Relaxed point defects in Fe5Co6Al (Immm)

Each is one defect in a periodic cell, named by the atoms that it adds and removes. Nearby atoms may have rearranged, and its site needn't be the most stable one. Unless it was free, the lattice is the bulk crystal's, which may come from another functional.

One Fe vacancy (Al8Co48Fe39, net moment 193.6 μB), relaxed in r2SCAN:
95
Lattice="-8.0302 5.6781 0 16.0604 0 0 0 0 -12.0566" pbc="T T T"
Fe -7.949 5.626 -12.032
Fe -4.097 5.626 -12.032
Fe -2.001 2.827 -10.077
Fe 2.007 2.805 -10.074
Fe 6.015 2.827 -10.077
Fe 10.037 2.917 -10.139
Co -6.023 5.595 -10.15
Co 0.001 1.387 -10.03
Co 4.013 1.387 -10.03
Co 8.037 1.405 -10.033
Co 12.038 1.405 -10.033
Co -3.978 4.264 -10
Co 0.004 4.27 -10.023
Co 4.01 4.27 -10.023
Co 7.992 4.264 -10
Fe -2.004 5.675 -10.048
Fe 2.007 5.677 -10.045
Fe 6.018 5.675 -10.048
Co -2.007 1.43 -8.069
Co 2.007 1.422 -8.078
Co 6.021 1.43 -8.069
Co 10.037 1.446 -8.085
Fe 0.004 2.825 -8.054
Fe 4.011 2.825 -8.054
Fe 8.031 2.834 -8.052
Fe 12.044 2.834 -8.052
Co -2 4.233 -8.065
Co 2.007 4.231 -8.07
Co 6.014 4.233 -8.065
Co 10.037 4.234 -8.08
Fe -8.015 5.673 -8.033
Fe -4.031 5.673 -8.033
Fe 0.003 5.676 -8.023
Fe 4.012 5.676 -8.023
Al 10.037 0.002 -6.035
Co -0.001 1.446 -6.033
Co 4.015 1.446 -6.033
Co 8.03 1.45 -6.031
Co 12.044 1.45 -6.031
Fe -2.006 2.834 -6.032
Fe 2.007 2.824 -6.037
Fe 6.02 2.834 -6.032
Fe 10.037 2.838 -6.036
Co -4.013 4.217 -6.033
Co 0.003 4.216 -6.032
Co 4.011 4.216 -6.032
Co 8.028 4.217 -6.033
Al -6.023 5.667 -6.034
Al -2.007 5.671 -6.033
Al 6.021 5.671 -6.033
Co -2.009 1.432 -3.993
Co 2.007 1.422 -3.987
Co 6.023 1.432 -3.993
Co 10.037 1.442 -3.982
Fe 0.002 2.827 -4.012
Fe 4.012 2.827 -4.012
Fe 8.032 2.834 -4.014
Fe 12.043 2.834 -4.014
Co -2.002 4.233 -3.995
Co 2.007 4.233 -3.998
Co 6.017 4.233 -3.995
Co 10.037 4.234 -3.986
Fe -4.018 5.673 -4.044
Fe 0.001 5.676 -4.042
Fe 4.013 5.676 -4.042
Fe 8.032 5.673 -4.044
Co -4.001 4.273 -2.057
Co 8.016 4.273 -2.057
Co 0.004 1.384 -2.034
Co 4.01 1.384 -2.034
Co 8.034 1.403 -2.031
Co 12.041 1.403 -2.031
Fe -2.004 2.828 -1.984
Fe 2.007 2.827 -1.989
Fe 6.018 2.828 -1.984
Co 0 4.272 -2.041
Co 4.015 4.272 -2.041
Fe -6.023 5.628 -1.958
Fe -2.01 5.675 -2.009
Fe 2.007 5.672 -2.019
Fe 6.025 5.675 -2.009
Fe 10.037 2.878 -1.929
Co 10.037 1.346 -0.004
Co 2.007 1.403 -0.02
Co 6.024 1.374 -0.002
Co 14.051 1.374 -0.002
Al -0.007 2.833 -0.004
Al 4.022 2.833 -0.004
Al 8.095 2.876 -0.004
Al 11.98 2.876 -0.004
Co -2.024 4.284 -0.003
Co 2.007 4.283 -0.002
Co 6.038 4.284 -0.003
Fe -0.007 5.669 -0.002
Fe 4.021 5.669 -0.002

One Co vacancy (Al8Co47Fe40, net moment 195.2 μB), relaxed in r2SCAN:
95
Lattice="-8.0302 5.6781 0 16.0604 0 0 0 0 -12.0566" pbc="T T T"
Fe -2.005 2.84 -10.07
Fe 2.005 2.84 -10.07
Fe 6.025 2.843 -10.067
Fe 10.035 2.843 -10.067
Fe 2.006 0 -10.04
Fe 14.054 0 -10.04
Co 0 1.402 -10.01
Co 4.02 1.4 -10.02
Co 8.03 1.399 -10.02
Co 12.04 1.4 -10.02
Co -4.016 4.277 -10.019
Co 0 4.267 -10.009
Co 4.016 4.277 -10.019
Co 8.03 4.287 -10.007
Fe -2.006 5.674 -10.038
Fe 2.006 5.674 -10.038
Co -2.024 1.441 -8.083
Co 2.024 1.441 -8.083
Co 6.024 1.437 -8.065
Co 10.036 1.437 -8.065
Co -2.005 4.232 -8.061
Co 2.005 4.232 -8.061
Co 6.028 4.25 -8.055
Co 10.033 4.25 -8.055
Fe 0 0.04 -7.96
Fe -4.02 2.843 -8.04
Fe 0 2.794 -7.981
Fe 4.02 2.843 -8.04
Fe 8.03 2.839 -8.044
Fe -4.012 5.674 -8.011
Fe 0 5.671 -8.015
Fe 4.012 5.674 -8.011
Al 1.933 0.051 -6.028
Al 14.127 0.051 -6.028
Co 4.001 1.45 -6.028
Co 8.03 1.448 -6.028
Co 12.06 1.45 -6.028
Fe -1.962 2.804 -6.028
Fe 1.962 2.804 -6.028
Fe 6.017 2.835 -6.028
Fe 10.043 2.835 -6.028
Co -4.022 4.223 -6.028
Co 0 4.225 -6.028
Co 4.022 4.223 -6.028
Co 8.03 4.189 -6.028
Al -2.013 5.676 -6.028
Al 2.013 5.676 -6.028
Fe 0 0.04 -4.097
Fe 0 2.794 -4.075
Co -2.024 1.441 -3.974
Co 2.024 1.441 -3.974
Co 6.024 1.437 -3.991
Co 10.036 1.437 -3.991
Fe -4.02 2.843 -4.016
Fe 4.02 2.843 -4.016
Fe 8.03 2.839 -4.012
Co -2.005 4.232 -3.996
Co 2.005 4.232 -3.996
Co 6.028 4.25 -4.002
Co 10.033 4.25 -4.002
Fe -4.012 5.674 -4.046
Fe 0 5.671 -4.041
Fe 4.012 5.674 -4.046
Co 8.03 4.287 -2.05
Fe 2.006 0 -2.017
Fe 14.054 0 -2.017
Co 0 1.402 -2.047
Co 4.02 1.4 -2.036
Co 8.03 1.399 -2.036
Co 12.04 1.4 -2.036
Fe -2.005 2.84 -1.987
Fe 2.005 2.84 -1.987
Fe 6.025 2.843 -1.99
Fe 10.035 2.843 -1.99
Co -4.016 4.277 -2.038
Co 0 4.267 -2.048
Co 4.016 4.277 -2.038
Fe -2.006 5.674 -2.019
Fe 2.006 5.674 -2.019
Fe 0 0.005 0
Fe 4.017 0.001 0
Fe 12.044 0.001 0
Co 2.009 1.384 0
Co 6.026 1.384 0
Co 10.035 1.384 0
Co 14.051 1.384 0
Al 0 2.835 0
Al 4.017 2.839 0
Al 8.03 2.846 0
Al 12.043 2.839 0
Co -6.024 4.296 0
Co -2.008 4.293 0
Co 2.008 4.293 0
Co 6.024 4.296 0
Fe 0 5.672 0

One Al vacancy (Al7Co48Fe40, net moment 197.9 μB), relaxed in r2SCAN:
95
Lattice="-8.0302 5.6781 0 16.0604 0 0 0 0 -12.0566" pbc="T T T"
Fe -2.004 2.843 -10.068
Fe 2.016 2.837 -10.065
Fe 6.026 2.838 -10.064
Fe 10.045 2.843 -10.069
Fe 2.016 0.003 -10.032
Fe 6.022 0.003 -10.034
Fe 10.045 0.009 -10.034
Fe 14.059 0.007 -10.035
Co 0.007 1.404 -10.018
Co 4.02 1.393 -10.004
Co 8.034 1.404 -10.017
Co 12.052 1.414 -10.009
Co -4.01 4.28 -10.007
Co 0.011 4.282 -10.02
Co 4.021 4.282 -10.019
Co 8.03 4.282 -10.02
Co -2.004 1.449 -8.061
Co 6.022 1.43 -8.052
Co 10.048 1.455 -8.059
Co -1.984 4.24 -8.081
Co 2.015 4.242 -8.064
Co 6.027 4.245 -8.064
Co 10.024 4.254 -8.073
Fe 0.008 0.009 -8.003
Fe 8.04 0.009 -8.009
Fe 12.05 0.01 -8.013
Co 2.018 1.417 -8.036
Fe 0.014 2.834 -8.036
Fe 4.018 2.836 -8.041
Fe 8.035 2.843 -8.035
Fe -4.01 2.89 -7.982
Fe -4.029 5.634 -7.932
Al 10.04 0.011 -6.028
Al 14.062 0.008 -6.028
Co 0.031 1.444 -6.028
Co 4.004 1.482 -6.028
Co 8.034 1.464 -6.028
Co 12.052 1.46 -6.028
Fe 2.007 2.838 -6.028
Fe 6.033 2.846 -6.028
Fe -2.048 2.879 -6.028
Fe 10.103 2.923 -6.028
Co -0.004 4.229 -6.028
Co 4.019 4.232 -6.028
Co 8.064 4.247 -6.028
Co -5.91 5.596 -6.028
Al -2.065 5.633 -6.028
Fe 0.008 0.009 -4.054
Fe -4.01 2.89 -4.075
Fe -4.029 5.634 -4.125
Fe 8.04 0.009 -4.048
Fe 12.05 0.01 -4.043
Co -2.004 1.449 -3.996
Co 2.018 1.417 -4.021
Co 6.022 1.43 -4.005
Co 10.048 1.455 -3.998
Fe 0.014 2.834 -4.02
Fe 4.018 2.836 -4.016
Fe 8.035 2.843 -4.021
Co -1.984 4.24 -3.975
Co 2.015 4.242 -3.993
Co 6.027 4.245 -3.992
Co 10.024 4.254 -3.984
Co 4.02 1.393 -2.052
Fe 2.016 0.003 -2.025
Fe 6.022 0.003 -2.023
Fe 10.045 0.009 -2.022
Fe 14.059 0.007 -2.021
Co 0.007 1.404 -2.039
Co 8.034 1.404 -2.039
Co 12.052 1.414 -2.048
Fe -2.004 2.843 -1.989
Fe 2.016 2.837 -1.991
Fe 6.026 2.838 -1.993
Fe 10.045 2.843 -1.988
Co -4.01 4.28 -2.049
Co 0.011 4.282 -2.037
Co 4.021 4.282 -2.037
Co 8.03 4.282 -2.036
Fe 0.006 0.002 0
Fe 8.036 0.002 0
Fe 12.052 0.009 0
Co 2.014 1.385 0
Co 6.027 1.385 0
Co 10.043 1.388 0
Co 14.059 1.388 0
Al -4.01 2.847 0
Al 0.008 2.844 0
Al 4.02 2.834 0
Al 8.034 2.841 0
Co -6.019 4.298 0
Co -2.001 4.298 0
Co 2.017 4.297 0
Co 6.025 4.297 0
Fe -4.011 5.677 0
